Relaxed structures: amorphous SiO2/HfO2 with an oxide layer of 75% Nb and 25% V

Each slab has the added oxide between SiO2 below and HfO2 above. Learned potentials melted, quenched and relaxed it. DFT then relaxed only its middle, for up to 12 steps.

A slab (Hf24Nb6O116Si24V2), relaxed in r2SCAN:
172
Lattice="10.5 0 0 0 10.5 0 0 0 30" pbc="T T F"
O 3.696 0.195 5.316
O 1.957 2.213 5.353
O 0.95 10.071 5.402
O 6.264 9.827 5.516
O 7.103 7.134 5.689
O 8.821 9.131 5.699
Si 2.177 0.62 5.776
O 6.562 4.452 5.784
O 9.173 5.46 5.779
O 1.336 4.87 5.87
O 0.394 7.495 6.03
O 3.919 3.954 6.128
Si 7.304 8.705 6.144
Si 5.102 0.3 6.172
Si 2.313 3.588 6.22
Si 7.601 5.665 6.226
Si 10.387 9.056 6.186
O 5.554 1.892 6.292
Si 0.138 5.901 6.38
Si 5.445 3.518 6.586
O 2.238 0.575 7.384
O 10.259 9.547 7.729
O 4.855 10.169 7.656
O 2.057 3.175 7.767
O 7.612 5.646 7.848
O 6.982 8.707 7.757
O 0.058 5.784 7.995
O 5.776 3.847 8.176
Si 1.889 1.726 8.452
Si 5.565 8.991 8.522
O 4.657 7.613 8.561
O 0.335 1.472 8.848
O 2.503 6.01 8.949
Si 6.919 4.729 8.98
Si 10.296 10.442 9.058
Si 0.926 5.816 9.377
Si 3.467 7.189 9.514
O 8.116 3.829 9.614
O 2.584 8.538 9.603
O 2.871 1.605 9.68
O 8.821 0.02 9.798
O 5.642 9.607 9.995
O 6.163 5.436 10.226
O 0.446 7.154 10.19
O 0.614 9.835 10.334
O 0.839 4.584 10.463
O 4.182 3.755 10.624
Si 1.336 8.447 10.624
Si 3.472 2.341 10.965
O 3.933 6.85 11.027
Si 8.073 3.391 11.176
Si 8.541 0.491 11.336
Si 5.467 4.431 11.318
O 8.928 2.059 11.426
Si 5.484 10.434 11.369
O 4.55 1.253 11.465
O 6.51 3.2 11.556
O 6.999 0.312 11.757
O 2.253 2.82 11.923
Si 1.437 4.235 11.976
O 1.931 8.163 12.125
O 8.587 4.553 12.162
Si 3.03 6.939 12.385
O 4.817 9.433 12.438
O 2.287 5.512 12.493
O 9.387 10.256 12.543
O 5.156 5.108 12.735
O 0.357 3.995 13.146
Si 9.349 4.331 13.58
O 3.883 7.275 13.717
Nb 4.178 9.324 14.215
O 3.667 0.689 14.324
O 9.183 5.757 14.341
O 7.978 8.438 14.308
Nb 9.092 9.984 14.395
O 8.743 3.166 14.515
O 3.646 3.633 14.559
Nb 4.956 5.176 14.637
O 7.897 0.748 14.882
O 6.463 6.398 14.949
O 10.394 8.257 14.906
V 8.091 6.879 15.108
O 6.149 3.878 15.237
O 5.634 9.546 15.196
O 2.565 9.024 15.278
O 0.111 0.169 15.421
Nb 3.77 2.11 15.592
V 0.948 9.17 15.825
Nb 7.5 2.599 15.907
O 5.599 1.518 16.12
O 3.853 5.783 16.063
O 2.275 1.868 16.562
O 8.453 6.891 16.705
Nb 6.33 10.251 17.042
O 7.983 9.333 17.07
O 8.214 3.738 17.183
O 7.786 1.348 17.376
O 1.821 4.401 17.399
Si 3.315 4.982 17.385
O 0.906 8.692 17.433
O 4.272 3.599 17.468
O 5.361 8.713 17.479
Hf 1.499 2.677 18.497
O 5.442 0.555 18.572
O 3.541 6.049 18.632
Hf 8.34 7.965 18.57
O 10.305 1.406 18.75
Hf 8.591 2.669 18.906
O 6.657 6.731 18.947
O 10.037 6.685 18.925
O 2.982 1.263 18.977
Hf 4.666 2.558 19.238
O 3.068 8.701 19.273
O 10.463 3.789 19.393
Hf 1.099 8.064 19.377
Hf 5.053 8.155 19.361
O 6.686 2.347 19.542
O 9.777 9.125 19.499
O 7.049 9.199 19.6
O 2.749 3.612 19.834
O 8.213 4.303 20.177
O 5.101 4.285 20.326
Hf 9.961 5.417 20.433
Hf 10.287 0.32 20.505
Hf 6.491 0.426 20.463
Hf 3.318 5.339 20.523
Hf 6.692 5.526 20.526
Hf 3.075 10.477 20.532
O 1.425 6.44 20.788
O 1.314 9.424 20.847
O 4.896 9.547 20.814
O 8.465 1.216 20.869
O 1.386 1.449 21.029
O 4.716 1.508 21.026
O 8.386 6.722 21.022
O 4.869 6.751 20.973
O 3.119 0.279 22.637
O 6.624 0.279 22.637
O 10.122 0.278 22.638
O 3.126 5.529 22.637
O 6.628 5.529 22.634
O 10.124 5.528 22.636
O 3.127 2.806 22.837
O 6.629 2.807 22.834
O 10.127 2.807 22.836
O 3.126 8.058 22.832
O 6.625 8.056 22.829
O 10.127 8.056 22.832
Hf 1.376 1.694 23.123
Hf 4.879 1.696 23.122
Hf 8.377 1.694 23.123
Hf 1.377 6.945 23.119
Hf 4.875 6.945 23.117
Hf 8.376 6.944 23.116
Hf 3.128 4.28 24.224
Hf 6.629 4.284 24.222
Hf 10.127 4.28 24.224
Hf 3.125 9.532 24.222
Hf 6.625 9.529 24.221
Hf 10.124 9.531 24.222
O 1.373 0.326 24.596
O 4.873 0.327 24.594
O 8.374 0.327 24.598
O 4.88 3.137 24.648
O 8.377 3.137 24.648
O 1.377 5.576 24.592
O 4.879 5.577 24.591
O 8.376 5.58 24.595
O 1.375 8.385 24.644
O 4.876 8.385 24.645
O 8.373 8.386 24.641
O 1.376 3.134 24.651

A slab (Hf24Nb6O116Si24V2), relaxed in r2SCAN:
172
Lattice="10.5 0 0 0 10.5 0 0 0 30" pbc="T T F"
O 8.274 3.358 5.288
O 6.327 1.685 5.369
O 5.627 4.313 5.603
O 10.084 5.055 5.697
O 4.597 10.316 5.729
O 1.891 0.118 5.828
Si 6.782 3.162 5.86
O 0.167 2.249 6.002
Si 9.652 3.538 6.144
O 1.067 7.062 6.15
O 9.786 10.264 6.129
O 9.02 7.674 6.169
O 7.184 9.766 6.231
Si 5.993 0.391 6.297
O 3.303 5.57 6.444
O 3.271 8.268 6.369
Si 3.222 9.884 6.449
Si 0.534 0.724 6.531
Si 10.114 6.482 6.507
Si 8.67 9.215 6.66
Si 4.653 4.762 6.869
Si 2.508 6.942 6.861
O 6.888 3.154 7.488
O 4.352 3.371 7.705
O 9.363 3.619 7.727
O 5.704 0.952 7.821
O 5.41 5.811 7.835
O 3.261 10.345 8.001
O 9.987 6.098 8.099
O 0.81 0.624 8.161
Si 5.638 2.513 8.294
O 8.748 9.251 8.281
O 2.224 7.022 8.454
Si 9.175 4.836 8.766
O 6.569 7.898 8.779
O 7.698 5.417 9.03
Si 6.348 6.304 9.035
Si 2.168 0.381 9.051
Si 7.696 8.912 9.441
O 2.594 1.901 9.557
O 5.813 2.643 9.844
O 2.937 4.763 9.765
Si 2.316 6.297 9.918
O 6.957 10.254 9.997
O 9.636 4.262 10.168
O 2.006 9.83 10.258
Si 2.658 3.265 10.454
O 5.802 6.054 10.583
O 4.575 9.569 10.643
O 0.92 6.05 10.706
O 3.075 7.42 10.829
O 8.481 8.365 10.783
Si 3.129 9.01 11.113
Si 0.246 4.672 11.239
Si 5.906 10.232 11.228
O 1.3 3.448 11.293
Si 5.379 2.646 11.387
O 3.823 2.986 11.529
O 5.658 1.157 11.944
O 6.231 3.804 12.065
Si 5.897 5.405 12.091
Si 8.286 9.083 12.239
O 8.927 0.078 12.376
O 6.612 9.31 12.385
O 10.067 4.828 12.661
O 3.007 9.45 12.661
O 4.497 5.627 12.894
O 7.145 5.931 13.008
O 8.51 8.368 13.639
O 9.346 2.493 13.793
V 9.181 0.764 14.035
Si 9.992 3.985 14.039
Nb 3.455 10.329 14.298
O 2.903 1.585 14.428
O 5.168 7.663 14.393
Si 7.458 5.453 14.546
O 2.428 7.109 14.519
O 0.077 0.258 14.559
O 0.921 3.955 14.723
Nb 4.041 6.192 14.697
Hf 6.795 8.763 14.723
O 5.209 10.224 14.778
O 8.873 4.772 14.88
O 6.269 4.48 15.059
O 7.926 0.286 15.236
O 3.758 4.31 15.31
O 7.485 6.798 15.46
O 2.338 9.584 15.514
Hf 2.233 2.899 15.758
Nb 1.888 7.83 16.32
O 5.027 6.242 16.544
Nb 5.276 3.992 16.712
O 6.988 8.84 16.728
O 2.485 6.116 16.809
O 0.819 2.287 17.029
O 0.183 7.875 17.02
O 6.398 2.451 17.112
O 3.732 2.716 17.178
Hf 7.377 0.221 17.384
Hf 6.979 6.825 17.435
O 3.366 8.347 17.444
O 6.664 4.829 17.902
O 4.249 4.838 18.373
Nb 3.7 6.724 18.377
O 5.805 0.091 18.485
O 8.583 1.6 18.503
Hf 10.445 2.832 18.695
O 8.541 6.853 18.684
O 8.936 4.128 18.78
O 5.6 7.563 18.758
O 1.321 9.556 18.824
O 8.732 9.618 18.765
O 1.526 4.055 18.898
Hf 10.228 8.107 19.021
Hf 7.122 3.022 19.1
O 1.89 6.873 19.147
Hf 3.392 3.172 19.22
O 5.213 2.52 19.692
O 2.98 1.284 19.859
O 0.192 1.382 20.117
Hf 8.915 0.381 20.33
Hf 5.216 0.545 20.31
Hf 8.677 5.455 20.361
O 4.03 6.861 20.41
Nb 1.773 10.391 20.351
Hf 1.475 5.401 20.476
O 10.306 6.73 20.518
O 7.136 1.276 20.569
V 5.622 7.594 20.564
O 7.226 4.065 20.8
O 6.359 9.217 20.809
O 3.424 9.535 20.847
O 3.131 4.194 20.902
O 10.351 4.186 20.884
O 6.918 6.655 20.865
O 10.388 9.412 20.858
O 1.636 0.113 22.513
O 5.137 0.116 22.515
O 8.628 0.117 22.514
O 1.636 5.364 22.518
O 5.138 5.368 22.519
O 8.629 5.368 22.52
O 1.639 2.837 22.709
O 5.141 2.84 22.714
O 8.639 2.841 22.712
O 1.639 8.087 22.711
O 5.139 8.089 22.715
O 8.638 8.09 22.712
Hf 3.389 3.953 23
Hf 6.889 3.958 23.003
Hf 10.389 3.953 23
Hf 3.391 9.202 22.997
Hf 6.888 9.207 23
Hf 10.389 9.201 22.996
Hf 1.639 1.365 24.096
Hf 5.14 1.367 24.1
Hf 8.638 1.368 24.099
Hf 1.639 6.616 24.101
Hf 5.14 6.617 24.104
Hf 8.637 6.618 24.104
O 3.388 0.071 24.469
O 6.887 0.073 24.476
O 10.386 0.072 24.466
O 3.388 2.512 24.526
O 6.89 2.514 24.527
O 10.39 2.513 24.525
O 3.389 5.322 24.474
O 6.887 5.324 24.482
O 10.388 5.322 24.471
O 3.388 7.764 24.528
O 6.89 7.766 24.529
O 10.39 7.764 24.526

A slab (Hf24Nb6O116Si24V2), relaxed in r2SCAN:
172
Lattice="10.5 0 0 0 10.5 0 0 0 30" pbc="T T F"
O 10.432 10.447 5.098
O 2.629 0.649 5.199
O 0.204 5.222 5.196
O 7.85 9.579 5.221
O 2.8 4.302 5.315
O 0.784 2.546 5.376
O 5.471 4.987 5.427
O 8.093 5.905 5.387
O 9.876 7.841 5.549
O 6.049 7.687 5.58
O 5.212 10.276 5.595
Si 1.084 0.961 5.679
Si 1.238 4.073 5.777
Si 9.383 9.387 5.791
O 4.524 2.376 5.911
Si 6.55 6.152 5.894
Si 9.622 6.257 5.896
Si 4.257 4.004 6.01
Si 6.425 9.243 5.979
Si 4.026 0.804 6.067
O 1.032 0.646 7.267
O 1.184 4.244 7.389
O 9.28 9.691 7.396
O 6.723 6.075 7.488
O 9.85 6.064 7.515
O 3.598 0.367 7.6
O 4.113 4.438 7.568
O 6.734 9.429 7.581
Si 8.024 10.09 8.344
Si 2.177 0.593 8.389
O 7.815 1.216 8.435
Si 0.467 5.274 8.409
O 5.628 2.714 8.714
O 7.881 3.96 8.687
Si 7.162 5.423 8.884
Si 4.724 4.046 9.009
O 1.583 6.342 8.978
O 2.217 1.996 9.158
Si 7.204 2.541 9.157
O 1.741 9.977 9.467
O 5.748 5.134 9.637
O 8.114 9.214 9.656
O 10.436 4.523 9.753
O 8.028 6.475 9.762
O 3.605 3.876 10.153
Si 7.59 7.889 10.42
Si 1.92 6.814 10.503
O 5.988 7.909 10.455
Si 2.695 2.608 10.565
O 3.461 7.258 10.699
O 7.454 2.428 10.763
O 0.92 8.02 10.907
Si 0.996 9.62 10.867
O 10.006 10.198 11.12
Si 0.518 4.404 11.287
O 3.599 1.552 11.377
O 1.391 3.038 11.411
Si 4.708 7.991 11.42
O 1.558 5.619 11.522
O 4.385 9.558 11.647
O 8.329 8.153 11.836
O 7.486 0.109 11.983
Si 8.826 9.677 12.127
O 1.873 10.196 12.087
Si 3.4 0.191 12.226
Si 7.472 1.713 12.212
O 9.86 4.416 12.386
O 5.118 7.314 12.845
O 6.168 2.296 13.039
O 8.705 1.929 13.245
O 7.434 4.797 13.19
O 9.416 9.754 13.649
Si 9.064 5.007 13.664
O 3.683 0.466 13.77
V 6.123 3.868 13.845
O 9.263 6.58 13.843
O 4.525 4.393 13.866
V 5.707 7.74 14.471
O 7.114 8.618 14.453
O 1.55 4.115 14.842
Nb 9.245 0.988 14.888
O 9.32 4.283 15.094
Hf 9.116 8.076 15.119
O 4.508 8.705 15.189
O 0.273 1.794 15.313
O 6.149 6.372 15.396
O 6.65 3.778 15.454
Nb 3.19 4.05 15.5
Nb 4.144 0.205 15.593
O 4.302 2.34 15.702
O 0.507 7.869 15.831
O 9.104 9.955 16.141
O 5.853 0.311 16.208
O 8.125 1.789 16.155
O 3.594 5.699 16.23
Hf 0.074 3.563 16.551
O 8.717 6.924 16.718
O 2.838 10.294 16.774
Hf 6.162 2.268 16.892
Hf 7.226 5.466 16.915
O 2.235 3.342 17.138
O 0.658 5.371 17.316
Nb 0.387 7.218 17.54
O 8.888 4.347 17.833
O 6.087 4.016 17.886
Hf 3.948 6.81 17.939
Hf 8.701 0.254 18.03
O 10.145 1.781 18.016
O 4.597 8.708 18.141
O 6.099 6.474 18.203
O 4.572 1.804 18.257
O 2.16 7.769 18.295
O 10.223 8.858 18.35
O 7.098 1.431 18.549
O 2.168 1.276 18.725
O 7.714 8.974 18.696
O 3.635 4.916 18.765
Hf 2.878 9.828 18.809
Nb 3.149 3.01 18.873
O 9.92 6.559 19.465
Nb 9.139 4.717 19.701
Hf 5.925 8.517 19.767
Hf 0.489 1.434 19.897
Hf 5.444 5.062 19.903
O 9.463 0.077 19.982
Hf 5.64 1.364 20.013
O 4.532 6.915 20.008
O 4.437 10.282 20.016
O 7.393 4.488 20.056
Hf 9.175 8.446 20.051
O 1.942 3.138 20.327
O 4.659 3.192 20.316
O 9.854 3.179 20.274
O 1.648 10.157 20.45
O 6.886 10.333 20.511
O 7.546 7.255 20.624
O 5.723 8.576 21.897
O 0.587 5.158 22.046
O 5.734 5.315 21.968
O 0.341 8.305 21.95
O 0.554 1.487 22.083
O 3.043 8.579 22.132
O 5.855 1.613 22.189
O 3.12 5.117 22.191
O 3.06 1.461 22.277
Hf 2.22 3.324 22.419
Hf 2.013 6.779 22.438
Hf 7.046 10.274 22.425
O 8.315 4.817 22.481
Hf 1.931 10.275 22.502
Hf 7.256 6.644 22.608
O 8.291 8.669 22.652
O 8.366 1.185 23.077
Hf 4.53 8.552 23.546
Hf 7.167 3.122 23.567
Hf 9.894 5.003 23.665
Hf 4.649 5.253 23.7
Hf 9.952 8.344 23.703
Hf 4.582 1.365 23.799
Hf 10.127 1.665 23.798
O 0.89 3.328 23.945
O 3.806 3.329 23.869
O 0.7 6.755 24.007
O 3.386 6.87 24.036
O 5.878 7.081 23.983
O 5.825 10.088 23.995
O 8.76 6.695 24.126
O 3.275 10.212 24.108
O 0.298 10.24 24.151
O 8.977 3.275 24.507
O 6.338 4.608 24.487
O 6.107 2.056 24.807

A slab (Hf24Nb6O116Si24V2), relaxed in r2SCAN:
172
Lattice="10.5 0 0 0 10.5 0 0 0 30" pbc="T T F"
O 8.019 7.15 5.317
O 6.321 9.27 5.423
O 5.318 6.712 5.569
O 4.869 4.063 5.71
O 8.17 0.663 5.773
O 5.598 1.404 5.945
Si 6.573 7.713 5.896
O 0.346 6.641 5.965
O 3.066 2.214 6.123
Si 6.651 0.181 6.21
O 2.818 5.676 6.216
Si 4.449 5.534 6.31
O 0.367 1.914 6.361
Si 4.62 2.615 6.443
Si 9.285 6.987 6.356
O 8.524 3.012 6.542
Si 9.27 1.555 6.638
O 1.88 10.378 6.688
Si 1.857 1.486 6.92
Si 1.638 6.504 6.967
O 9.398 8.479 7.008
O 8.886 5.684 7.238
O 2.342 7.92 7.286
O 6.735 7.722 7.515
Si 8.494 4.187 7.655
O 6.513 10.289 7.808
O 4.791 5.529 7.905
Si 1.972 9.331 7.921
O 9.37 0.597 7.961
O 4.869 2.918 8.044
Si 9.541 9.507 8.264
O 7.057 4.287 8.355
O 1.124 5.967 8.433
O 2.27 1.735 8.508
Si 6.81 8.898 8.625
O 9.59 3.572 8.683
Si 5.484 4.293 8.7
O 0.569 9.319 8.758
O 3.149 9.835 8.913
O 8.335 9.018 9.229
Si 3.107 0.793 9.605
O 4.641 1.234 9.942
O 5.866 8.594 9.861
Si 1.23 5.973 10.062
O 4.994 4.277 10.236
Si 9.596 3.821 10.298
O 2.685 5.33 10.331
O 10.401 5.204 10.564
O 7.32 0.707 10.902
O 8.084 3.872 10.89
O 2.436 0.478 11.042
O 10.479 2.674 11.031
O 1.297 7.269 11.047
Si 5.734 1.047 11.119
Si 3.603 4.27 11.099
O 3.631 8.357 11.056
O 2.596 3.014 11.306
Si 5.181 8.667 11.31
O 5.837 2.462 11.928
O 5.296 10.177 11.911
Si 2.452 7.856 12.039
Si 1.18 2.818 12.103
O 9.762 10.42 12.081
Si 7.161 3.453 12.19
O 5.789 7.53 12.312
Si 2.209 0.206 12.61
Nb 8.268 0.532 12.61
O 4.017 4.626 12.609
O 1.756 9.144 12.791
O 6.595 4.819 12.861
O 1.266 1.479 13.008
O 8.155 2.463 13.021
O 0.878 4.051 13.129
O 3.269 6.995 13.154
Nb 5.088 6.026 13.282
O 3.438 0.229 13.724
O 7.403 9.697 13.803
Si 0.286 4.366 14.596
O 9.305 5.029 14.628
O 9.019 0.776 14.688
O 5.388 5.94 15.092
O 1.247 0.148 15.164
Nb 3.249 9.55 15.238
O 0.294 2.909 15.44
O 1.261 5.346 15.482
O 1.987 8.148 15.535
V 10.449 1.009 15.57
O 4.725 8.505 15.562
Nb 7.935 9.514 15.605
O 7.483 7.688 15.909
Hf 8.588 5.936 16.248
O 9.681 9.769 16.479
Nb 1.471 6.835 16.732
O 10.097 7.084 16.723
O 6.837 10.28 16.799
O 3.29 10.412 16.837
Hf 5.32 6.961 16.858
O 3.423 6.254 17.033
O 10.436 1.418 17.326
O 9.691 4.604 17.285
O 6.977 5.608 17.521
Nb 0.429 3.316 17.57
O 2.235 3.592 17.616
O 1.438 8.481 18.222
O 5.122 8.611 18.412
Hf 10.195 9.998 18.466
O 1.491 5.946 18.632
O 8.467 8.71 18.715
O 5.008 0.726 18.847
O 8.452 0.771 18.793
O 5.178 3.672 18.764
Hf 3.326 4.888 18.84
O 5.024 6.108 18.849
Hf 3.316 10.017 18.825
O 8.108 3.776 18.95
Hf 6.751 9.985 18.927
O 1.527 0.498 18.974
V 6.679 4.61 19.218
O 0.108 3.061 19.436
O 3.092 3.206 20.116
Hf 1.396 7.364 20.071
Hf 8.433 2.12 20.241
O 3.208 8.497 20.204
O 10.429 8.883 20.249
Hf 4.919 2.165 20.254
Hf 4.946 7.459 20.292
Hf 1.512 1.901 20.389
O 6.695 8.448 20.47
O 6.638 3.139 20.637
O 6.824 5.784 20.562
O 3.186 5.993 20.633
Hf 8.721 7.903 20.572
O 3.292 0.73 20.701
O 6.802 0.68 20.67
O 10.13 6.405 20.685
O 10.159 1.017 20.79
O 1.475 4.224 22.302
O 4.971 4.226 22.304
O 8.48 4.228 22.304
O 1.47 9.475 22.297
O 4.98 9.476 22.298
O 8.475 9.478 22.297
O 1.479 1.504 22.485
O 4.974 1.504 22.49
O 8.476 1.504 22.49
O 1.476 6.75 22.494
O 4.975 6.752 22.492
O 8.474 6.753 22.493
Hf 3.225 0.386 22.776
Hf 6.725 0.387 22.778
Hf 10.227 0.385 22.777
Hf 3.225 5.633 22.787
Hf 6.724 5.636 22.784
Hf 10.225 5.634 22.787
Hf 1.478 2.968 23.883
Hf 4.974 2.969 23.885
Hf 8.478 2.969 23.883
Hf 1.475 8.219 23.881
Hf 4.976 8.221 23.881
Hf 8.475 8.224 23.882
O 3.223 9.51 24.244
O 3.225 1.816 24.31
O 6.725 1.822 24.306
O 10.229 1.819 24.303
O 3.221 4.26 24.261
O 6.725 4.263 24.255
O 10.23 4.262 24.261
O 3.228 7.07 24.313
O 6.724 7.073 24.31
O 10.223 7.072 24.31
O 6.727 9.516 24.253
O 10.224 9.514 24.252

A slab (Hf24Nb6O116Si24V2), relaxed in r2SCAN:
172
Lattice="10.5 0 0 0 10.5 0 0 0 30" pbc="T T F"
O 5.676 0.878 5.289
O 5.989 3.707 5.421
O 4.788 8.552 5.505
O 7.83 5.786 5.696
O 5.156 6.067 6.051
O -0.001 6.681 6.144
Si 5.198 10.013 6.108
Si 5.959 2.256 6.171
Si 6.423 5.077 6.197
O 2.629 6.923 6.183
Si 4.192 7.309 6.411
O 8.448 8.192 6.544
O 2.158 2.069 6.565
O 1.403 4.589 6.56
Si 8.938 6.659 6.551
O 8.978 0.225 6.779
O 7.445 2.252 6.794
O 3.774 10.405 6.777
Si 1.363 6.176 6.883
O 10.113 2.678 7.087
O 6.44 9.789 7.129
Si 1.163 3.161 7.247
O 4.737 2.256 7.271
Si 8.029 9.513 7.337
Si 3.377 1.341 7.361
Si 8.837 1.728 7.391
O 6.666 4.734 7.791
O 4.245 7.67 8.008
O 8.926 6.031 8.062
O 1.363 6.406 8.511
O 6.693 7.176 8.632
Si 7.486 5.762 8.745
O 1.645 3.34 8.802
O 2.813 1.052 8.858
O 8.263 9.516 8.947
O 8.643 1.626 8.999
Si 5.213 7.354 9.249
O 2.31 8.873 9.434
Si 1.483 7.481 9.742
Si 1.941 2.006 9.799
Si 8.178 0.341 9.899
O 5.171 8.699 10.127
O 4.659 6.149 10.161
O 0.975 0.759 10.314
O 7.569 5.266 10.27
O 6.648 0.406 10.471
O 0.334 8.456 10.568
Si 1.491 9.727 10.61
O 2.144 6.55 10.889
O 2.651 2.578 11.104
O 9.133 0.097 11.177
Si 6.046 9.546 11.174
Si 3.618 6.201 11.412
O 7.352 8.627 11.556
Si 7.52 5.04 11.877
O 2.339 9.678 11.993
O 3.757 4.742 12.077
O 7.015 3.537 12.201
Si 3.389 3.19 12.38
O 9.025 5.14 12.437
O 5.072 9.889 12.412
Nb 8.954 9.204 12.479
O 4.013 7.19 12.646
O 4.739 2.391 12.721
O 6.529 6.104 12.663
O 9.665 7.536 13.075
Si 6.095 2.972 13.415
O 0.912 5.46 13.444
Si 9.869 5.996 13.52
Nb 3.56 9.387 13.514
O 10.332 10.121 13.533
O 2.369 3.247 13.644
O 7.726 9.923 13.692
Nb 5.21 6.17 14.066
O 5.61 4.295 14.25
O 6.911 1.9 14.312
Si 1.882 4.596 14.401
O 3.846 0.56 14.479
O 4.631 8.308 14.706
O 1.98 9.376 14.696
O 3.192 5.546 14.809
Si 7.529 0.5 14.899
O 9.411 5.783 15.036
Nb 0.32 10.193 15.332
O 6.145 6.714 15.547
O 9.018 0.611 15.555
O 6.355 10.291 15.794
O 1.284 4.232 15.884
O 1.493 1.09 16.139
V 3.405 0.779 16.151
Nb 5.745 8.621 16.499
O 0.084 8.779 16.532
O 4.148 2.137 16.7
O 7.875 4.405 16.748
O 4.846 4.683 16.673
Hf 9.864 5.176 16.845
Hf 2.967 5.507 16.898
O 4.037 9.93 16.929
O 1.087 6.422 17.035
O 7.463 8.337 16.978
O 3.949 7.236 17.268
V 6.373 4.84 17.392
Hf 0.782 1.942 17.997
O 10.068 0.522 18.157
O 9.38 6.561 18.192
Nb 0.584 7.937 18.197
O 10.11 3.601 18.262
O 6.495 6.264 18.33
O 2.842 4.237 18.493
O 2.645 1.401 18.574
O 5.834 1.229 18.728
O 5.683 8.839 18.706
O 2.014 9.217 18.698
O 6.036 3.872 18.808
Hf 4.372 2.553 18.995
Hf 7.781 7.899 19.015
Hf 3.72 8.042 19.109
O 9.667 8.689 19.217
O 1.893 6.847 19.382
Hf 9.587 0.098 20.149
O 0.648 1.677 20.131
Hf 5.797 0.013 20.189
O 8.474 1.737 20.198
O 4.295 6.495 20.197
Hf 2.343 0.317 20.331
Hf 9.473 3.375 20.256
Hf 2.547 5.18 20.325
Hf 6.105 5.397 20.346
O 7.666 9.623 20.474
O 4.158 1.381 20.607
O 7.321 6.917 20.596
O 4.255 4.032 20.737
O 4.036 9.394 20.663
O 7.769 4.235 20.802
O 0.808 4.252 20.799
O 0.783 9.664 20.904
O 2.483 0.177 22.438
O 5.983 0.18 22.439
O 9.476 0.182 22.439
O 2.484 5.427 22.437
O 5.982 5.43 22.437
O 9.475 5.431 22.438
O 2.488 2.901 22.629
O 5.988 2.903 22.635
O 9.487 2.905 22.635
O 2.488 8.152 22.631
O 5.989 8.154 22.635
O 9.486 8.156 22.635
Hf 0.738 4.017 22.921
Hf 4.237 4.019 22.922
Hf 7.736 4.021 22.924
Hf 0.738 9.267 22.922
Hf 4.239 9.268 22.923
Hf 7.736 9.271 22.926
Hf 2.488 1.432 24.022
Hf 5.987 1.433 24.024
Hf 9.486 1.435 24.024
Hf 2.488 6.681 24.02
Hf 5.988 6.681 24.023
Hf 9.486 6.684 24.023
O 0.734 0.139 24.392
O 4.238 0.138 24.394
O 7.733 0.142 24.399
O 0.74 2.579 24.448
O 4.235 2.58 24.449
O 0.734 5.388 24.39
O 4.237 5.387 24.393
O 7.732 5.391 24.396
O 0.74 7.829 24.447
O 4.237 7.829 24.449
O 7.739 2.583 24.45
O 7.739 7.832 24.451
